Relaxed surfaces of GeNiCu2 (Pmmn)

Miller indices refer to the conventional cell with roughly a = 5.2 Å, b = 4.1 Å, c = 4.5 Å. A slab's termination, or an adsorbate's site, needn't be the most stable one. Unless it was free, the lattice is the bulk crystal's, which may come from another functional.

A (201) slab (16 Cu, 8 Ge and 8 Ni atoms), relaxed in r2SCAN:
32
Lattice="4.1112 0 0 0 10.501 0 0 0 21.4136" pbc="T T F"
Ge 1.028 0.961 7.159
Cu 1.028 3.475 7.179
Cu 1.028 8.75 7.271
Ni 1.028 6.143 7.426
Ge 3.083 7.385 7.536
Cu 3.083 4.731 7.637
Cu 3.083 10.075 7.633
Ni 3.083 2.077 7.814
Ge 1.028 4.836 9.301
Ni 1.028 10.238 9.322
Cu 1.028 2.271 9.407
Cu 1.028 7.572 9.415
Ni 3.083 6.129 9.85
Cu 3.083 8.791 9.806
Ge 3.083 0.898 9.946
Cu 3.083 3.573 9.922
Cu 1.028 6.258 11.491
Ge 1.028 8.934 11.468
Cu 1.028 1.04 11.607
Ni 1.028 3.702 11.564
Cu 3.083 2.259 11.998
Cu 3.083 7.56 12.007
Ge 3.083 4.995 12.113
Ni 3.083 10.094 12.092
Ni 1.028 7.754 13.599
Cu 1.028 5.1 13.776
Cu 1.028 10.257 13.781
Ge 1.028 2.446 13.878
Ni 3.083 3.688 13.987
Cu 3.083 1.081 14.142
Cu 3.083 6.357 14.235
Ge 3.083 8.87 14.254

A (201) slab with H added as an adsorbate (32 Cu, 16 Ge, 1 H and 16 Ni atoms), relaxed in r2SCAN with the first 32 atoms held:
65
Lattice="8.2223 0 0 0 10.501 0 0 0 21.4136" pbc="T T F"
Ge 1.028 0.961 5.909
Ge 5.139 0.961 5.909
Cu 1.028 3.475 5.929
Cu 5.139 3.475 5.929
Cu 1.028 8.75 6.021
Cu 5.139 8.75 6.021
Ni 1.028 6.143 6.176
Ni 5.139 6.143 6.176
Ge 3.083 7.385 6.286
Ge 7.195 7.385 6.286
Cu 3.083 4.731 6.387
Cu 7.195 4.731 6.387
Cu 3.083 10.075 6.383
Cu 7.195 10.075 6.383
Ni 3.083 2.077 6.564
Ni 7.195 2.077 6.564
Ge 1.028 4.836 8.051
Ge 5.139 4.836 8.051
Ni 1.028 10.238 8.072
Ni 5.139 10.238 8.072
Cu 1.028 2.271 8.157
Cu 5.139 2.271 8.157
Cu 1.028 7.572 8.165
Cu 5.139 7.572 8.165
Ni 3.083 6.129 8.6
Ni 7.195 6.129 8.6
Cu 3.083 8.791 8.556
Cu 7.195 8.791 8.556
Ge 3.083 0.898 8.696
Ge 7.195 0.898 8.696
Cu 3.083 3.573 8.672
Cu 7.195 3.573 8.672
Cu 1.029 6.271 10.24
Ge 1.04 8.941 10.213
Ge 5.138 8.94 10.209
Cu 5.13 1.044 10.337
Ni 1.017 3.712 10.319
Ni 5.148 3.716 10.339
Cu 5.135 6.262 10.26
Cu 1.046 1.054 10.353
Cu 7.198 2.249 10.742
Cu 3.089 2.293 10.789
Ge 3.076 4.977 10.81
Cu 3.091 7.55 10.782
Cu 7.201 7.573 10.754
Ni 3.091 10.1 10.848
Ni 7.203 10.102 10.839
Ge 7.189 5.014 10.873
Ni 5.165 7.803 12.346
Ni 1.052 7.773 12.354
Cu 1.032 5.129 12.493
Cu 1.058 10.273 12.523
Cu 5.162 10.289 12.527
Ge 5.168 2.422 12.59
Ge 1.063 2.467 12.629
Cu 5.173 5.132 12.557
Ni 7.224 3.677 12.723
Ni 3.126 3.744 12.803
Cu 3.103 1.097 12.908
Cu 7.238 1.088 12.899
Cu 3.097 6.381 13.017
Cu 7.224 6.393 12.99
Ge 3.106 8.884 13.008
Ge 7.222 8.902 13.003
H 3.803 4.949 13.687

A (201) slab with H added as an adsorbate (32 Cu, 16 Ge, 1 H and 16 Ni atoms), relaxed in r2SCAN with the first 32 atoms held:
65
Lattice="8.2223 0 0 0 10.501 0 0 0 21.4136" pbc="T T F"
Ge 1.028 0.961 5.909
Ge 5.139 0.961 5.909
Cu 1.028 3.475 5.929
Cu 5.139 3.475 5.929
Cu 1.028 8.75 6.021
Cu 5.139 8.75 6.021
Ni 1.028 6.143 6.176
Ni 5.139 6.143 6.176
Ge 3.083 7.385 6.286
Ge 7.195 7.385 6.286
Cu 3.083 4.731 6.387
Cu 7.195 4.731 6.387
Cu 3.083 10.075 6.383
Cu 7.195 10.075 6.383
Ni 3.083 2.077 6.564
Ni 7.195 2.077 6.564
Ge 1.028 4.836 8.051
Ge 5.139 4.836 8.051
Ni 1.028 10.238 8.072
Ni 5.139 10.238 8.072
Cu 1.028 2.271 8.157
Cu 5.139 2.271 8.157
Cu 1.028 7.572 8.165
Cu 5.139 7.572 8.165
Ni 3.083 6.129 8.6
Ni 7.195 6.129 8.6
Cu 3.083 8.791 8.556
Cu 7.195 8.791 8.556
Ge 3.083 0.898 8.696
Ge 7.195 0.898 8.696
Cu 3.083 3.573 8.672
Cu 7.195 3.573 8.672
Cu 1.029 6.264 10.238
Cu 5.141 6.272 10.24
Ge 1.031 8.912 10.241
Ge 5.139 8.922 10.225
Cu 5.14 1.05 10.346
Ni 1.027 3.722 10.346
Ni 5.136 3.718 10.309
Cu 1.028 1.05 10.357
Cu 3.084 2.261 10.742
Cu 7.193 2.262 10.741
Cu 3.081 7.564 10.784
Cu 7.202 7.561 10.78
Ni 3.09 10.104 10.82
Ni 7.193 10.101 10.817
Ge 3.09 5.007 10.87
Ge 7.191 5.004 10.871
Ni 5.158 7.745 12.381
Cu 5.169 5.123 12.527
Ni 1.041 7.732 12.457
Cu 1.042 10.238 12.506
Cu 5.142 10.27 12.514
Ge 5.154 2.435 12.62
Ge 1.045 2.455 12.641
Cu 1.052 5.069 12.554
Ni 3.128 3.671 12.731
Ni 7.192 3.659 12.732
Cu 3.084 1.079 12.886
Cu 7.218 1.074 12.883
Cu 3.119 6.353 13.013
Cu 7.217 6.365 13.041
Ge 3.112 8.9 13.004
Ge 7.184 8.918 12.994
H 0.76 6.451 13.478

A (201) slab with H added as an adsorbate (32 Cu, 16 Ge, 1 H and 16 Ni atoms), relaxed in r2SCAN with the first 32 atoms held:
65
Lattice="8.2223 0 0 0 10.501 0 0 0 21.4136" pbc="T T F"
Ge 1.028 0.961 5.909
Ge 5.139 0.961 5.909
Cu 1.028 3.475 5.929
Cu 5.139 3.475 5.929
Cu 1.028 8.75 6.021
Cu 5.139 8.75 6.021
Ni 1.028 6.143 6.176
Ni 5.139 6.143 6.176
Ge 3.083 7.385 6.286
Ge 7.195 7.385 6.286
Cu 3.083 4.731 6.387
Cu 7.195 4.731 6.387
Cu 3.083 10.075 6.383
Cu 7.195 10.075 6.383
Ni 3.083 2.077 6.564
Ni 7.195 2.077 6.564
Ge 1.028 4.836 8.051
Ge 5.139 4.836 8.051
Ni 1.028 10.238 8.072
Ni 5.139 10.238 8.072
Cu 1.028 2.271 8.157
Cu 5.139 2.271 8.157
Cu 1.028 7.572 8.165
Cu 5.139 7.572 8.165
Ni 3.083 6.129 8.6
Ni 7.195 6.129 8.6
Cu 3.083 8.791 8.556
Cu 7.195 8.791 8.556
Ge 3.083 0.898 8.696
Ge 7.195 0.898 8.696
Cu 3.083 3.573 8.672
Cu 7.195 3.573 8.672
Cu 1.029 6.264 10.246
Cu 5.138 6.264 10.246
Ge 1.035 8.938 10.209
Ge 5.132 8.938 10.209
Cu 1.039 1.04 10.345
Cu 5.128 1.04 10.345
Ni 1.025 3.705 10.34
Ni 5.142 3.705 10.34
Cu 7.195 2.244 10.74
Cu 3.083 2.28 10.783
Ge 3.083 4.983 10.8
Cu 3.083 7.545 10.784
Cu 7.195 7.57 10.751
Ni 3.083 10.093 10.849
Ni 7.195 10.097 10.84
Ge 7.195 5.008 10.861
Ni 1.023 7.783 12.343
Ni 5.144 7.783 12.343
Cu 1.015 5.123 12.514
Cu 5.152 5.123 12.514
Cu 1.033 10.273 12.525
Cu 5.133 10.273 12.525
Ge 1.028 2.434 12.613
Ge 5.139 2.434 12.613
Ni 7.195 3.678 12.715
Ni 3.083 3.736 12.778
Cu 3.083 1.091 12.904
Cu 7.195 1.079 12.896
Cu 3.083 6.37 13.018
Cu 7.195 6.381 12.976
Ge 3.083 8.87 13.007
Ge 7.195 8.894 13.006
H 3.083 4.91 13.835

A (201) slab with H added as an adsorbate (32 Cu, 16 Ge, 1 H and 16 Ni atoms), relaxed in r2SCAN with the first 32 atoms held:
65
Lattice="8.2223 0 0 0 10.501 0 0 0 21.4136" pbc="T T F"
Ge 1.028 0.961 5.909
Ge 5.139 0.961 5.909
Cu 1.028 3.475 5.929
Cu 5.139 3.475 5.929
Cu 1.028 8.75 6.021
Cu 5.139 8.75 6.021
Ni 1.028 6.143 6.176
Ni 5.139 6.143 6.176
Ge 3.083 7.385 6.286
Ge 7.195 7.385 6.286
Cu 3.083 4.731 6.387
Cu 7.195 4.731 6.387
Cu 3.083 10.075 6.383
Cu 7.195 10.075 6.383
Ni 3.083 2.077 6.564
Ni 7.195 2.077 6.564
Ge 1.028 4.836 8.051
Ge 5.139 4.836 8.051
Ni 1.028 10.238 8.072
Ni 5.139 10.238 8.072
Cu 1.028 2.271 8.157
Cu 5.139 2.271 8.157
Cu 1.028 7.572 8.165
Cu 5.139 7.572 8.165
Ni 3.083 6.129 8.6
Ni 7.195 6.129 8.6
Cu 3.083 8.791 8.556
Cu 7.195 8.791 8.556
Ge 3.083 0.898 8.696
Ge 7.195 0.898 8.696
Cu 3.083 3.573 8.672
Cu 7.195 3.573 8.672
Cu 1.028 6.264 10.237
Cu 5.139 6.272 10.239
Ge 1.028 8.914 10.237
Ge 5.139 8.92 10.228
Cu 5.139 1.051 10.347
Ni 1.028 3.723 10.34
Ni 5.139 3.719 10.312
Cu 1.028 1.05 10.356
Cu 3.084 2.262 10.741
Cu 7.194 2.262 10.741
Cu 3.08 7.562 10.783
Cu 7.198 7.562 10.783
Ni 3.087 10.102 10.818
Ni 7.191 10.102 10.818
Ge 3.089 5.007 10.873
Ge 7.188 5.007 10.873
Ni 1.028 7.741 12.444
Ni 5.139 7.739 12.388
Cu 1.028 5.053 12.545
Cu 5.139 5.135 12.533
Cu 1.028 10.243 12.506
Cu 5.139 10.268 12.513
Ge 5.139 2.434 12.619
Ge 1.028 2.454 12.641
Ni 3.112 3.664 12.732
Ni 7.166 3.664 12.732
Cu 3.073 1.076 12.883
Cu 7.204 1.076 12.883
Cu 3.068 6.358 13.031
Cu 7.21 6.358 13.031
Ge 3.104 8.91 12.997
Ge 7.174 8.91 12.997
H 1.028 6.455 13.472

A (201) slab (32 Cu, 16 Ge and 16 Ni atoms), relaxed in HSE06+D4 with the first 32 atoms held:
64
Lattice="8.2223 0 0 0 10.501 0 0 0 21.4136" pbc="T T F"
Ge 1.028 0.961 5.909
Ge 5.139 0.961 5.909
Cu 1.028 3.475 5.929
Cu 5.139 3.475 5.929
Cu 1.028 8.75 6.021
Cu 5.139 8.75 6.021
Ni 1.028 6.143 6.176
Ni 5.139 6.143 6.176
Ge 3.083 7.385 6.286
Ge 7.195 7.385 6.286
Cu 3.083 4.731 6.387
Cu 7.195 4.731 6.387
Cu 3.083 10.075 6.383
Cu 7.195 10.075 6.383
Ni 3.083 2.077 6.564
Ni 7.195 2.077 6.564
Ge 1.028 4.836 8.051
Ge 5.139 4.836 8.051
Ni 1.028 10.238 8.072
Ni 5.139 10.238 8.072
Cu 1.028 2.271 8.157
Cu 5.139 2.271 8.157
Cu 1.028 7.572 8.165
Cu 5.139 7.572 8.165
Ni 3.083 6.129 8.6
Ni 7.195 6.129 8.6
Cu 3.083 8.791 8.556
Cu 7.195 8.791 8.556
Ge 3.083 0.898 8.696
Ge 7.195 0.898 8.696
Cu 3.083 3.573 8.672
Cu 7.195 3.573 8.672
Cu 1.028 6.281 10.218
Cu 5.139 6.281 10.218
Ge 1.028 8.963 10.19
Ge 5.139 8.963 10.19
Cu 1.028 1.052 10.312
Cu 5.139 1.052 10.312
Ni 1.028 3.745 10.271
Ni 5.139 3.745 10.271
Cu 3.083 2.261 10.728
Cu 7.195 2.261 10.728
Cu 3.083 7.571 10.726
Cu 7.195 7.571 10.726
Ge 3.083 5.025 10.847
Ge 7.195 5.025 10.847
Ni 3.083 10.097 10.809
Ni 7.195 10.097 10.809
Ni 1.028 7.838 12.299
Ni 5.139 7.838 12.299
Ge 1.028 2.509 12.528
Ge 5.139 2.509 12.528
Cu 1.028 5.117 12.483
Cu 5.139 5.117 12.483
Cu 1.028 10.314 12.484
Cu 5.139 10.314 12.484
Ni 3.083 3.697 12.68
Ni 7.195 3.697 12.68
Cu 3.083 1.112 12.908
Cu 7.195 1.112 12.908
Ge 3.083 8.9 12.924
Ge 7.195 8.9 12.924
Cu 3.083 6.408 12.994
Cu 7.195 6.408 12.994

A (201) slab with H added as an adsorbate (32 Cu, 16 Ge, 1 H and 16 Ni atoms), relaxed in HSE06+D4 with the first 32 atoms held:
65
Lattice="8.2223 0 0 0 10.501 0 0 0 21.4136" pbc="T T F"
Ge 1.028 0.961 5.909
Ge 5.139 0.961 5.909
Cu 1.028 3.475 5.929
Cu 5.139 3.475 5.929
Cu 1.028 8.75 6.021
Cu 5.139 8.75 6.021
Ni 1.028 6.143 6.176
Ni 5.139 6.143 6.176
Ge 3.083 7.385 6.286
Ge 7.195 7.385 6.286
Cu 3.083 4.731 6.387
Cu 7.195 4.731 6.387
Cu 3.083 10.075 6.383
Cu 7.195 10.075 6.383
Ni 3.083 2.077 6.564
Ni 7.195 2.077 6.564
Ge 1.028 4.836 8.051
Ge 5.139 4.836 8.051
Ni 1.028 10.238 8.072
Ni 5.139 10.238 8.072
Cu 1.028 2.271 8.157
Cu 5.139 2.271 8.157
Cu 1.028 7.572 8.165
Cu 5.139 7.572 8.165
Ni 3.083 6.129 8.6
Ni 7.195 6.129 8.6
Cu 3.083 8.791 8.556
Cu 7.195 8.791 8.556
Ge 3.083 0.898 8.696
Ge 7.195 0.898 8.696
Cu 3.083 3.573 8.672
Cu 7.195 3.573 8.672
Cu 1.032 6.287 10.217
Cu 5.138 6.281 10.234
Ge 1.044 8.966 10.186
Ge 5.143 8.961 10.186
Cu 1.051 1.066 10.313
Cu 5.135 1.05 10.298
Ni 1.025 3.748 10.269
Ni 5.147 3.749 10.291
Cu 7.205 2.253 10.718
Cu 7.206 7.578 10.724
Cu 3.096 2.295 10.772
Ge 3.082 4.988 10.78
Cu 3.095 7.552 10.752
Ni 3.097 10.097 10.807
Ni 7.21 10.101 10.797
Ge 7.19 5.034 10.851
Ni 1.063 7.836 12.302
Ni 5.173 7.866 12.303
Ge 1.073 2.523 12.54
Ge 5.18 2.472 12.508
Cu 1.049 5.128 12.453
Cu 5.184 5.132 12.507
Cu 1.069 10.313 12.474
Cu 5.171 10.333 12.489
Ni 7.236 3.681 12.662
Ni 3.15 3.754 12.756
Cu 3.11 1.121 12.913
Cu 7.249 1.109 12.902
Ge 3.116 8.895 12.923
Ge 7.232 8.917 12.917
Cu 3.116 6.411 13.035
Cu 7.239 6.429 12.996
H 3.814 4.928 13.647
